Relaxed crystal structures

NiSe4 (I4/mmm), relaxed in r2SCAN+rVV10:
{"group": "I4/mmm", "cell": {"a": 9.651, "c": 2.568}, "sites": [["Ni", "2a", 0, 0, 0], ["Se", "8i", 0.2382, 0, 0]]}

NiSe4 (P21/c), relaxed in r2SCAN+rVV10:
{"group": "P2_1/c", "cell": {"a": 5.979, "b": 5.808, "c": 5.868, "beta": 89.51}, "sites": [["Ni", "2a", 0, 0, 0], ["Se", "4e", 0.3787, 0.4239, 0.367], ["Se", "4e", 0.1146, 0.6229, 0.878]]}

NiSe4 (C2/m), relaxed in r2SCAN+rVV10:
{"group": "C2/m", "cell": {"a": 4.894, "b": 19.47, "c": 5.485, "beta": 90.72}, "sites": [["Ni", "2a", 0, 0, 0], ["Ni", "2b", 0, 0.5, 0], ["Se", "8j", 0.2458, 0.0716, 0.2544], ["Se", "8j", 0.062, 0.1864, 0.2044]]}

NiSe4 (C2/c), relaxed in r2SCAN+rVV10:
{"group": "C2/c", "cell": {"a": 13.326, "b": 4.949, "c": 6.82, "beta": 102.85}, "sites": [["Ni", "4c", 0.25, 0.25, 0], ["Se", "8f", 0.3413, 0.4291, 0.3244], ["Se", "8f", 0.3871, 0.0681, 0.5393]]}

NiSe4 (P21), relaxed in r2SCAN+rVV10:
{"group": "P2_1", "cell": {"a": 5.979, "b": 5.944, "c": 50.199, "beta": 99.48}, "sites": [["Ni", "2a", 0.542, -0.0033, 0.0305], ["Ni", "2a", 0.0422, 0.4967, 0.0305], ["Ni", "2a", 0.126, -0.0037, 0.0913], ["Ni", "2a", 0.6262, 0.496, 0.0913], ["Ni", "2a", 0.7079, -0.001, 0.1523], ["Ni", "2a", 0.214, 0.5, 0.1524], ["Ni", "2a", 0.2764, -0.0042, 0.2122], ["Ni", "2a", 0.8014, 0.493, 0.212], ["Se", "2a", 0.4082, 0.3813, 0.0163], ["Se", "2a", 0.1368, 0.8813, 0.0163], ["Se", "2a", 0.676, 0.612, 0.0446], ["Se", "2a", 0.9472, 0.112, 0.0446], ["Se", "2a", 0.221, 0.6115, 0.0772], ["Se", "2a", 0.4922, 0.1113, 0.0772], ["Se", "2a", 0.7603, 0.8809, 0.1054], ["Se", "2a", 1.0309, 0.381, 0.1054], ["Se", "2a", 0.5764, 0.3822, 0.1379], ["Se", "2a", 0.3049, 0.8827, 0.138], ["Se", "2a", 0.8449, 0.6133, 0.1662], ["Se", "2a", 1.1136, 0.1133, 0.1663], ["Se", "2a", 0.3959, 0.6083, 0.1989], ["Se", "2a", 0.6527, 0.1062, 0.1989], ["Se", "2a", 0.9246, 0.8741, 0.2266], ["Se", "2a", 1.1956, 0.3778, 0.2264], ["Se", "2a", 0.8229, 0.3417, 0.2585], ["Se", "2a", 0.9505, 0.6357, 0.289], ["Se", "2a", 0.6753, 0.6482, 0.3177], ["Se", "2a", 0.8251, 0.423, 0.355], ["Se", "2a", 0.9285, 0.7087, 0.3879], ["Se", "2a", 0.6468, 0.7024, 0.4158], ["Se", "2a", 0.7737, 0.4496, 0.4514], ["Se", "2a", 0.8906, 0.716, 0.4861], ["Se", "2a", 0.4091, 0.8628, 0.258], ["Se", "2a", 0.446, 0.1598, 0.2889], ["Se", "2a", 1.1563, 0.1074, 0.3163], ["Se", "2a", 0.3286, 0.9125, 0.3548], ["Se", "2a", 0.4237, 0.2068, 0.387], ["Se", "2a", 0.1462, 0.1973, 0.4155], ["Se", "2a", 0.2762, 0.9488, 0.4515], ["Se", "2a", 0.3905, 0.2178, 0.486]]}

NiSe4 (P1), relaxed in r2SCAN+rVV10:
{"group": "P1", "cell": {"a": 4.946, "b": 7.111, "c": 49.999, "alpha": 89.54, "beta": 90.77, "gamma": 90.64}, "sites": [["Ni", "1a", 0, 0, 0], ["Ni", "1a", 0.5035, 0.5001, 0], ["Ni", "1a", 0.0121, 0.7295, 0.062], ["Ni", "1a", 0.5104, 0.2297, 0.062], ["Ni", "1a", 0.0209, 0.4475, 0.1247], ["Ni", "1a", 0.521, 0.9476, 0.1247], ["Ni", "1a", 0.0313, 0.1658, 0.1875], ["Ni", "1a", 0.5302, 0.6657, 0.1875], ["Ni", "1a", 0.0402, 0.8802, 0.2504], ["Ni", "1a", 0.5413, 0.3799, 0.2504], ["Ni", "1a", 0.0515, 0.6082, 0.3134], ["Ni", "1a", 0.5498, 0.1081, 0.3134], ["Ni", "1a", 0.0583, 0.3215, 0.376], ["Ni", "1a", 0.562, 0.8204, 0.3762], ["Ni", "1a", 0.0742, 0.0509, 0.4378], ["Ni", "1a", 0.5603, 0.5457, 0.4386], ["Se", "1a", 0.1814, 0.5295, 0.9637], ["Se", "1a", 0.3181, 0.0277, 0.9644], ["Se", "1a", 0.8165, 0.7096, 0.9758], ["Se", "1a", 0.6825, 0.2155, 0.9769], ["Se", "1a", 0.1999, 0.2809, 0.0228], ["Se", "1a", 0.3101, 0.7803, 0.0226], ["Se", "1a", 0.8132, 0.4539, 0.0381], ["Se", "1a", 0.7017, 0.953, 0.0381], ["Se", "1a", 0.2095, 0.005, 0.0854], ["Se", "1a", 0.3193, 0.505, 0.0852], ["Se", "1a", 0.8234, 0.1713, 0.1011], ["Se", "1a", 0.7117, 0.6713, 0.1013], ["Se", "1a", 0.219, 0.7235, 0.1483], ["Se", "1a", 0.3297, 0.2235, 0.1482], ["Se", "1a", 0.8327, 0.8895, 0.164], ["Se", "1a", 0.7221, 0.3895, 0.1642], ["Se", "1a", 0.2293, 0.4417, 0.2113], ["Se", "1a", 0.3391, 0.9418, 0.2111], ["Se", "1a", 0.8413, 0.6061, 0.2268], ["Se", "1a", 0.7333, 0.1061, 0.227], ["Se", "1a", 0.2379, 0.1563, 0.2743], ["Se", "1a", 0.3504, 0.6567, 0.2741], ["Se", "1a", 0.8535, 0.3318, 0.2895], ["Se", "1a", 0.7412, 0.832, 0.2897], ["Se", "1a", 0.2501, 0.882, 0.3371], ["Se", "1a", 0.3579, 0.3818, 0.3368], ["Se", "1a", 0.8614, 0.046, 0.3527], ["Se", "1a", 0.7527, 0.5458, 0.3527], ["Se", "1a", 0.2585, 0.5958, 0.3998], ["Se", "1a", 0.3705, 0.0996, 0.3997], ["Se", "1a", 0.8722, 0.7688, 0.4152], ["Se", "1a", 0.7623, 0.2708, 0.4158], ["Se", "1a", 0.396, 0.8384, 0.4606], ["Se", "1a", 0.7742, 1.0088, 0.4741], ["Se", "1a", 0.265, 0.3255, 0.463], ["Se", "1a", 0.9058, 0.5447, 0.475], ["Se", "1a", 0.7293, 0.4528, 0.5148], ["Se", "1a", 0.4964, 0.89, 0.5341], ["Se", "1a", 0.1641, 0.1333, 0.5302], ["Se", "1a", 0.8377, 1.0215, 0.5616], ["Se", "1a", 0.489, 0.3903, 0.5761], ["Se", "1a", 0.1522, 0.6281, 0.5762], ["Se", "1a", 0.8265, 0.5065, 0.6064], ["Se", "1a", 0.5025, 0.8886, 0.6201], ["Se", "1a", 0.1673, 0.1277, 0.6211], ["Se", "1a", 0.8387, 1.0019, 0.6508], ["Se", "1a", 0.51, 0.3834, 0.6659], ["Se", "1a", 0.1747, 0.6221, 0.6653], ["Se", "1a", 0.8467, 0.5042, 0.6958], ["Se", "1a", 0.5133, 0.8824, 0.7103], ["Se", "1a", 0.177, 0.1203, 0.7103], ["Se", "1a", 0.8491, 0.9995, 0.7406], ["Se", "1a", 0.5197, 0.3799, 0.7547], ["Se", "1a", 0.1851, 0.6193, 0.7547], ["Se", "1a", 0.8565, 0.498, 0.7848], ["Se", "1a", 0.5256, 0.8777, 0.8002], ["Se", "1a", 0.1891, 0.1154, 0.8003], ["Se", "1a", 0.8614, 0.9944, 0.8308], ["Se", "1a", 0.5361, 0.3772, 0.8439], ["Se", "1a", 0.1951, 0.6127, 0.844], ["Se", "1a", 0.8702, 0.4921, 0.8743], ["Se", "1a", 0.5328, 0.8688, 0.8875], ["Se", "1a", 0.2075, 0.1136, 0.8868], ["Se", "1a", 0.8723, 0.9978, 0.916]]}

NiSe4 (R-3), relaxed in r2SCAN+rVV10:
{"group": "R-3", "cell": {"a": 8.275, "c": 21.061}, "sites": [["Ni", "3a", 0, 0, 0], ["Ni", "9e", 0.5, 0, 0], ["Se", "18f", 0.0719, 0.6634, 0.0961], ["Se", "18f", 0.2321, 0.9736, 0.0623], ["Se", "6c", 0, 0, 0.3046], ["Se", "6c", 0, 0, 0.1938]]}

NiSe4 (P1), relaxed in r2SCAN+rVV10:
{"group": "P1", "cell": {"a": 6.189, "b": 7.049, "c": 31.497, "alpha": 89.94, "beta": 83.88, "gamma": 88.48}, "sites": [["Ni", "1a", 0, 0, 0], ["Ni", "1a", 0.0012, 0.4996, 0.0003], ["Ni", "1a", 0.4997, 0.2486, 0.0003], ["Ni", "1a", 0.4991, 0.7465, 0.0004], ["Ni", "1a", 0.9076, 1.0134, 0.1576], ["Ni", "1a", 0.9077, 0.5135, 0.1577], ["Ni", "1a", 0.4077, 0.2639, 0.1576], ["Ni", "1a", 0.4077, 0.7639, 0.1576], ["Ni", "1a", 0.814, 1.0298, 0.3155], ["Ni", "1a", 0.8156, 0.5307, 0.315], ["Ni", "1a", 0.3149, 0.2776, 0.3154], ["Ni", "1a", 0.3138, 0.7783, 0.3154], ["Se", "1a", 0.3107, 1.0003, 0.039], ["Se", "1a", 0.3111, 0.4997, 0.0393], ["Se", "1a", 0.8117, 0.2522, 0.0387], ["Se", "1a", 0.8115, 0.7514, 0.0389], ["Se", "1a", 0.6857, -0.0064, -0.0385], ["Se", "1a", 0.6928, 0.4946, -0.039], ["Se", "1a", 0.1899, 0.2481, -0.0396], ["Se", "1a", 0.1892, 0.7486, -0.0394], ["Se", "1a", 0.2186, 1.0162, 0.1967], ["Se", "1a", 0.2182, 0.5161, 0.1969], ["Se", "1a", 0.7184, 0.2657, 0.1968], ["Se", "1a", 0.7184, 0.7655, 0.1968], ["Se", "1a", 0.5968, 1.0118, 0.1183], ["Se", "1a", 0.5972, 0.5118, 0.1186], ["Se", "1a", 0.097, 0.2611, 0.1185], ["Se", "1a", 0.0968, 0.7612, 0.1184], ["Se", "1a", 0.1225, 1.0298, 0.3553], ["Se", "1a", 0.1267, 0.5291, 0.3544], ["Se", "1a", 0.627, 0.2855, 0.3544], ["Se", "1a", 0.6241, 0.7813, 0.3545], ["Se", "1a", 0.5039, 1.0253, 0.2767], ["Se", "1a", 0.5025, 0.5262, 0.277], ["Se", "1a", 0.0043, 0.2767, 0.2768], ["Se", "1a", 0.0035, 0.7785, 0.2766], ["Se", "1a", 0.1888, 0.6793, 0.4673], ["Se", "1a", 0.1943, 0.9778, 0.4998], ["Se", "1a", 0.3793, 0.1565, 0.4437], ["Se", "1a", 0.7107, 0.1914, 0.4729], ["Se", "1a", 0.6679, 0.4993, 0.5025], ["Se", "1a", 0.832, 0.6882, 0.4467], ["Se", "1a", 0.4357, 0.3721, 0.5955], ["Se", "1a", 0.416, 0.6836, 0.6234], ["Se", "1a", 0.5885, 0.8706, 0.5678], ["Se", "1a", -0.0671, 0.8707, 0.5943], ["Se", "1a", -0.0789, 0.1799, 0.6228], ["Se", "1a", 0.0975, 0.3638, 0.5671], ["Se", "1a", 0.6679, 0.0655, 0.7182], ["Se", "1a", 0.6495, 0.379, 0.745], ["Se", "1a", 0.8283, 0.5596, 0.6889], ["Se", "1a", 0.1711, 0.5536, 0.7161], ["Se", "1a", 0.157, 0.8585, 0.7471], ["Se", "1a", 0.3245, 0.0518, 0.6922], ["Se", "1a", 0.9025, 0.7686, 0.8467], ["Se", "1a", 0.8757, 0.0882, 0.868], ["Se", "1a", 0.0572, 0.2511, 0.8092], ["Se", "1a", 0.4055, 0.226, 0.8338], ["Se", "1a", 0.4035, 0.5191, 0.8695], ["Se", "1a", 0.566, 0.7319, 0.8186]]}

NiSe4 (P2/m), relaxed in r2SCAN+rVV10:
{"group": "P2/m", "cell": {"a": 7.795, "b": 7.182, "c": 12.319, "beta": 107.18}, "sites": [["Ni", "2i", 0, 0.2433, 0], ["Ni", "4o", 0.1232, 0.2496, 0.7033], ["Se", "2m", 0.0435, 0, 0.4164], ["Se", "2m", 0.2195, 0, 0.9973], ["Se", "2m", 0.287, 0, 0.8236], ["Se", "2m", 0.3129, 0, 0.272], ["Se", "2n", 0.0439, 0.5, 0.4154], ["Se", "2n", 0.209, 0.5, 0.9974], ["Se", "2n", 0.2833, 0.5, 0.8263], ["Se", "2n", 0.4686, 0.5, 0.333], ["Se", "4o", 0.1124, 0.2577, 0.2048], ["Se", "4o", 0.3465, 0.2409, 0.603]]}

NiSe4 (P21), relaxed in r2SCAN+rVV10:
{"group": "P2_1", "cell": {"a": 4.923, "b": 5.931, "c": 55.073, "beta": 92.75}, "sites": [["Ni", "2a", 0.6335, -0.0003, 0.2817], ["Ni", "2a", 0.1497, 0.5001, 0.3118], ["Ni", "2a", 0.6684, 0, 0.3479], ["Ni", "2a", 0.1858, 0.5, 0.3804], ["Ni", "2a", 0.7049, 0, 0.4159], ["Ni", "2a", 0.2223, 0.5, 0.4483], ["Ni", "2a", 0.7413, 0, 0.4838], ["Se", "2a", 0.2608, 0.857, 0.0426], ["Se", "2a", 0.5774, 0.1214, 0.0284], ["Se", "2a", 0.8935, 0.8595, 0.0137], ["Se", "2a", 0.4177, 0.3611, 0.0991], ["Se", "2a", 0.7339, 0.6216, 0.0842], ["Se", "2a", 0.0506, 0.3564, 0.0702], ["Se", "2a", 0.5706, 0.8519, 0.1552], ["Se", "2a", 0.887, 0.1206, 0.1417], ["Se", "2a", 0.2031, 0.8624, 0.1263], ["Se", "2a", 0.3598, 0.3519, 0.1828], ["Se", "2a", 0.7192, 0.3911, 0.2122], ["Se", "2a", 0.0474, 0.6272, 0.1957], ["Se", "2a", 0.3008, 0.1147, 0.2505], ["Se", "2a", 0.9334, 0.8813, 0.2506], ["Se", "2a", 0.4404, 0.6239, 0.2788], ["Se", "2a", 0.8231, 0.3751, 0.279], ["Se", "2a", 0.3475, 0.1212, 0.314], ["Se", "2a", 0.9523, 0.8786, 0.3139], ["Se", "2a", 0.4698, 0.6175, 0.3466], ["Se", "2a", 0.8657, 0.3825, 0.3466], ["Se", "2a", 0.3832, 0.1189, 0.3818], ["Se", "2a", 0.9901, 0.8812, 0.3818], ["Se", "2a", 0.5073, 0.6186, 0.4145], ["Se", "2a", 0.901, 0.3814, 0.4145], ["Se", "2a", 0.4199, 0.1187, 0.4497], ["Se", "2a", 0.0262, 0.8814, 0.4497], ["Se", "2a", 0.5437, 0.6187, 0.4824], ["Se", "2a", 0.9374, 0.3814, 0.4824]]}
